Relaxed structures: Cmcm ZrSi2(001) on Fm-3m GeTe(100)

5 cells of ZrSi2(001) on 8 of GeTe(100), with [310] along [01-3]; the film is strained by +2.1% and +1.5% in the plane and −1.0% along its normal. The learned potential PET-MAD placed the film on the substrate, for up to three pairs of terminations. DFT then relaxed up to 6 Å on each side of the interface, with the rest of the substrate held and the rest of the film rigid, and the same atoms of each slab alone.

The interface (64 Ge, 70 Si, 64 Te and 35 Zr atoms), relaxed in r2SCAN+rVV10:
233
Lattice="4.2036 8.4071 0 -12.6107 8.4071 0 0 0 48" pbc="T T F"
Te -4.203 4.084 6.728
Te 0.001 4.084 6.728
Te -8.406 8.287 6.728
Te -4.203 8.287 6.728
Te 0.001 8.287 6.728
Te -8.406 12.491 6.728
Te -4.203 12.491 6.728
Te -8.406 16.695 6.728
Ge -2.101 2.268 6.9
Ge -6.304 6.472 6.9
Ge -2.101 6.472 6.9
Ge 2.103 6.472 6.9
Ge -10.508 10.676 6.9
Ge -6.304 10.676 6.9
Ge -2.101 10.676 6.9
Ge -6.304 14.879 6.9
Ge -0.004 0.092 9.563
Ge -4.208 4.295 9.563
Ge -0.004 4.295 9.563
Ge -8.411 8.499 9.563
Ge -4.208 8.499 9.563
Ge -0.004 8.499 9.563
Ge -8.411 12.702 9.563
Ge -4.208 12.702 9.563
Te -2.101 2.001 9.682
Te -6.305 6.205 9.682
Te -2.101 6.205 9.682
Te 2.103 6.205 9.682
Te -10.508 10.408 9.682
Te -6.305 10.408 9.682
Te -2.101 10.408 9.682
Te -6.305 14.612 9.682
Te 0 0 12.705
Ge -2.102 2.102 12.705
Te -4.204 4.204 12.705
Te 0 4.204 12.705
Ge -6.305 6.305 12.705
Ge -2.102 6.305 12.705
Ge 2.102 6.305 12.705
Te -8.407 8.407 12.705
Te -4.204 8.407 12.705
Te 0 8.407 12.705
Ge -10.509 10.509 12.705
Ge -6.305 10.509 12.705
Ge -2.102 10.509 12.705
Te -8.407 12.611 12.705
Te -4.204 12.611 12.705
Ge -6.305 14.712 12.705
Ge 0 0 15.677
Te -2.102 2.102 15.677
Ge -4.204 4.204 15.677
Ge 0 4.204 15.677
Te -6.305 6.305 15.677
Te -2.102 6.305 15.677
Te 2.102 6.305 15.677
Ge -8.407 8.407 15.677
Ge -4.204 8.407 15.677
Ge 0 8.407 15.677
Te -10.509 10.509 15.677
Te -6.305 10.509 15.677
Te -2.102 10.509 15.677
Ge -8.407 12.611 15.677
Ge -4.204 12.611 15.677
Te -6.305 14.712 15.677
Te 0 0 18.65
Ge -2.102 2.102 18.65
Te -4.204 4.204 18.65
Te 0 4.204 18.65
Ge -6.305 6.305 18.65
Ge -2.102 6.305 18.65
Ge 2.102 6.305 18.65
Te -8.407 8.407 18.65
Te -4.204 8.407 18.65
Te 0 8.407 18.65
Ge -10.509 10.509 18.65
Ge -6.305 10.509 18.65
Ge -2.102 10.509 18.65
Te -8.407 12.611 18.65
Te -4.204 12.611 18.65
Ge -6.305 14.712 18.65
Ge 0 0 21.622
Te -2.102 2.102 21.622
Ge -4.204 4.204 21.622
Ge 0 4.204 21.622
Te -6.305 6.305 21.622
Te -2.102 6.305 21.622
Te 2.102 6.305 21.622
Ge -8.407 8.407 21.622
Ge -4.204 8.407 21.622
Ge 0 8.407 21.622
Te -10.509 10.509 21.622
Te -6.305 10.509 21.622
Te -2.102 10.509 21.622
Ge -8.407 12.611 21.622
Ge -4.204 12.611 21.622
Te -6.305 14.712 21.622
Ge -6.365 6.489 24.435
Ge -6.38 14.882 24.438
Ge -2.139 2.253 24.454
Te -8.4 8.374 24.547
Ge -6.367 10.681 24.547
Ge -2.21 10.746 24.521
Te -4.244 12.632 24.535
Te -4.188 4.19 24.557
Te -0.002 4.182 24.555
Ge -2.147 6.475 24.58
Ge 2.038 6.482 24.629
Te -4.179 8.376 24.626
Te -0.003 8.381 24.607
Ge -10.6 10.667 24.577
Te -8.396 12.579 24.59
Te -8.402 16.788 24.555
Te -10.59 10.5 27.436
Te -2.354 11.109 27.399
Te -2.071 1.979 27.471
Te -2.109 6.125 27.629
Te 1.946 6.283 27.61
Ge -3.982 3.947 27.755
Te -6.381 10.364 27.814
Ge -8.533 8.684 27.862
Ge -3.546 8.674 28.043
Ge -8.928 12.734 28.012
Ge 0.054 0.314 28.126
Ge -0.193 4.18 28.127
Te -5.679 6.537 28.156
Te -6.545 14.619 28.174
Ge -3.943 12.624 28.926
Ge -0.667 8.848 29.129
Si -0.708 11.116 30.198
Zr -3.78 5.298 30.317
Si -6.935 5.898 30.263
Si 1.033 7.519 30.276
Zr -5.486 8.622 30.324
Si -8.493 9.203 30.3
Zr -7.16 11.949 30.277
Si -9.995 12.572 30.318
Zr -8.884 15.288 30.324
Zr -2.119 1.837 30.394
Si -1.02 4.429 30.494
Si -2.728 7.938 30.474
Si -11.999 9.526 30.535
Si -4.503 11.117 30.637
Si -6.129 14.568 30.684
Si -3.649 3.213 32.141
Si -1.803 6.22 32.091
Si -5.393 6.533 32.085
Si -7.103 9.897 32.099
Zr -2.406 12.221 32.122
Si -0.172 2.852 32.159
Zr 0.97 5.496 32.152
Zr -8.325 7.187 32.199
Si -11.144 7.903 32.178
Si 2.22 8.249 32.182
Zr -0.694 8.886 32.182
Si -3.483 9.532 32.181
Zr -9.993 10.524 32.174
Si -5.201 12.872 32.207
Si -8.697 13.265 32.154
Zr -3.789 5.247 33.948
Zr -2.107 1.876 33.998
Si -1.002 4.518 33.982
Si -6.721 5.858 33.965
Si 0.83 7.535 33.99
Si -2.679 7.866 33.985
Zr -5.478 8.595 33.954
Si -8.415 9.232 33.988
Si -11.96 9.551 34.014
Si -0.836 10.923 33.973
Si -4.37 11.226 34.025
Zr -7.155 11.941 33.979
Si -10.088 12.588 33.978
Si -6.072 14.595 33.999
Zr -8.849 15.309 33.99
Si -0.159 2.843 35.805
Si -3.67 3.187 35.806
Zr 0.931 5.489 35.806
Si -1.841 6.206 35.805
Si -5.351 6.55 35.806
Zr -8.317 7.17 35.806
Si -11.088 7.887 35.805
Si 2.215 8.232 35.806
Zr -0.751 8.851 35.806
Si -3.522 9.569 35.805
Si -7.032 9.913 35.806
Zr -9.999 10.533 35.806
Zr -2.432 12.214 35.806
Si -5.203 12.931 35.805
Si -8.714 13.276 35.806
Zr -2.093 1.874 37.596
Si -0.999 4.522 37.582
Zr -3.774 5.237 37.596
Si -6.783 5.836 37.626
Si 0.783 7.517 37.626
Si -2.68 7.885 37.582
Zr -5.456 8.599 37.596
Si -8.465 9.199 37.626
Si -11.928 9.567 37.582
Si -0.898 10.88 37.626
Si -4.362 11.248 37.582
Zr -7.137 11.962 37.596
Si -10.146 12.562 37.626
Si -6.043 14.611 37.582
Zr -8.818 15.325 37.596
Si -3.701 3.171 39.406
Si -5.382 6.534 39.406
Si 2.184 8.215 39.406
Si -7.064 9.897 39.406
Si -8.745 13.26 39.406
Si -0.153 2.845 39.456
Zr 0.962 5.503 39.516
Si -1.835 6.208 39.456
Zr -8.286 7.184 39.516
Si -11.083 7.889 39.456
Zr -0.72 8.866 39.516
Si -3.516 9.571 39.456
Zr -9.967 10.547 39.516
Zr -2.401 12.229 39.516
Si -5.198 12.934 39.456
Zr -2.122 1.859 41.14
Si -1.104 4.471 41.074
Zr -3.804 5.221 41.14
Si -2.785 7.834 41.074
Zr -5.485 8.584 41.14
Si -12.033 9.515 41.074
Si -4.467 11.197 41.074
Zr -7.167 11.947 41.14
Si -6.148 14.559 41.074
Zr -8.848 15.31 41.14
Si -6.48 5.989 41.405
Si 1.087 7.67 41.405
Si -8.161 9.352 41.405
Si -0.595 11.033 41.405
Si -9.842 12.714 41.405

The strained slab of Cmcm ZrSi2(001) alone (70 Si and 35 Zr atoms), relaxed in r2SCAN+rVV10:
105
Lattice="4.2036 8.4071 0 -12.6107 8.4071 0 0 0 25.6" pbc="T T F"
Si -6.538 5.941 7.222
Si 1.029 7.622 7.222
Si -8.219 9.304 7.222
Si -0.653 10.985 7.222
Si -9.901 12.667 7.222
Zr -2.186 1.811 7.436
Zr -3.868 5.174 7.436
Zr -5.549 8.537 7.436
Zr -7.23 11.899 7.436
Zr -8.912 15.262 7.436
Si -1.139 4.439 7.469
Si -2.82 7.802 7.469
Si -12.068 9.483 7.469
Si -4.502 11.165 7.469
Si -6.183 14.528 7.469
Si -0.202 2.798 9.1
Zr 0.928 5.46 9.079
Si -1.883 6.161 9.1
Zr -8.319 7.142 9.079
Si -11.131 7.842 9.1
Zr -0.753 8.823 9.079
Si -3.565 9.523 9.1
Zr -10.001 10.505 9.079
Zr -2.434 12.186 9.079
Si -5.246 12.886 9.1
Si -3.708 3.148 9.186
Si -5.389 6.51 9.186
Si 2.177 8.192 9.186
Si -7.071 9.873 9.186
Si -8.752 13.236 9.186
Zr -2.147 1.829 10.999
Si -1.047 4.477 10.971
Zr -3.829 5.191 10.999
Si -6.796 5.808 10.964
Si 0.77 7.489 10.964
Si -2.729 7.84 10.971
Zr -5.51 8.554 10.999
Si -8.477 9.171 10.964
Si -11.977 9.521 10.971
Si -0.911 10.852 10.964
Si -4.41 11.203 10.971
Zr -7.192 11.917 10.999
Si -10.159 12.534 10.964
Si -6.092 14.566 10.971
Zr -8.873 15.28 10.999
Si -0.201 2.796 12.8
Si -3.711 3.141 12.802
Zr 0.889 5.442 12.801
Si -1.882 6.159 12.8
Si -5.393 6.504 12.802
Zr -8.359 7.124 12.801
Si -11.13 7.841 12.8
Si 2.174 8.185 12.802
Zr -0.793 8.805 12.801
Si -3.564 9.522 12.8
Si -7.074 9.867 12.802
Zr -10.04 10.486 12.801
Zr -2.474 12.168 12.801
Si -5.245 12.885 12.8
Si -8.756 13.229 12.802
Zr -2.134 1.827 14.592
Si -1.04 4.476 14.578
Zr -3.816 5.19 14.592
Si -6.825 5.79 14.622
Si 0.741 7.471 14.622
Si -2.722 7.839 14.578
Zr -5.497 8.553 14.592
Si -8.507 9.152 14.622
Si -11.97 9.52 14.578
Si -0.94 10.834 14.622
Si -4.403 11.202 14.578
Zr -7.179 11.916 14.592
Si -10.188 12.515 14.622
Si -6.085 14.565 14.578
Zr -8.86 15.279 14.592
Si -3.743 3.125 16.402
Si -5.424 6.488 16.402
Si 2.142 8.169 16.402
Si -7.106 9.851 16.402
Si -8.787 13.213 16.402
Si -0.195 2.799 16.452
Zr 0.92 5.456 16.511
Si -1.876 6.162 16.452
Zr -8.328 7.138 16.511
Si -11.124 7.843 16.452
Zr -0.761 8.819 16.511
Si -3.558 9.524 16.452
Zr -10.009 10.501 16.511
Zr -2.443 12.182 16.511
Si -5.239 12.887 16.452
Zr -2.164 1.812 18.136
Si -1.146 4.425 18.069
Zr -3.845 5.175 18.136
Si -2.827 7.787 18.069
Zr -5.527 8.538 18.136
Si -12.075 9.469 18.069
Si -4.509 11.15 18.069
Zr -7.208 11.901 18.136
Si -6.19 14.513 18.069
Zr -8.89 15.264 18.136
Si -6.521 5.942 18.401
Si 1.045 7.624 18.401
Si -8.203 9.305 18.401
Si -0.636 10.987 18.401
Si -9.884 12.668 18.401
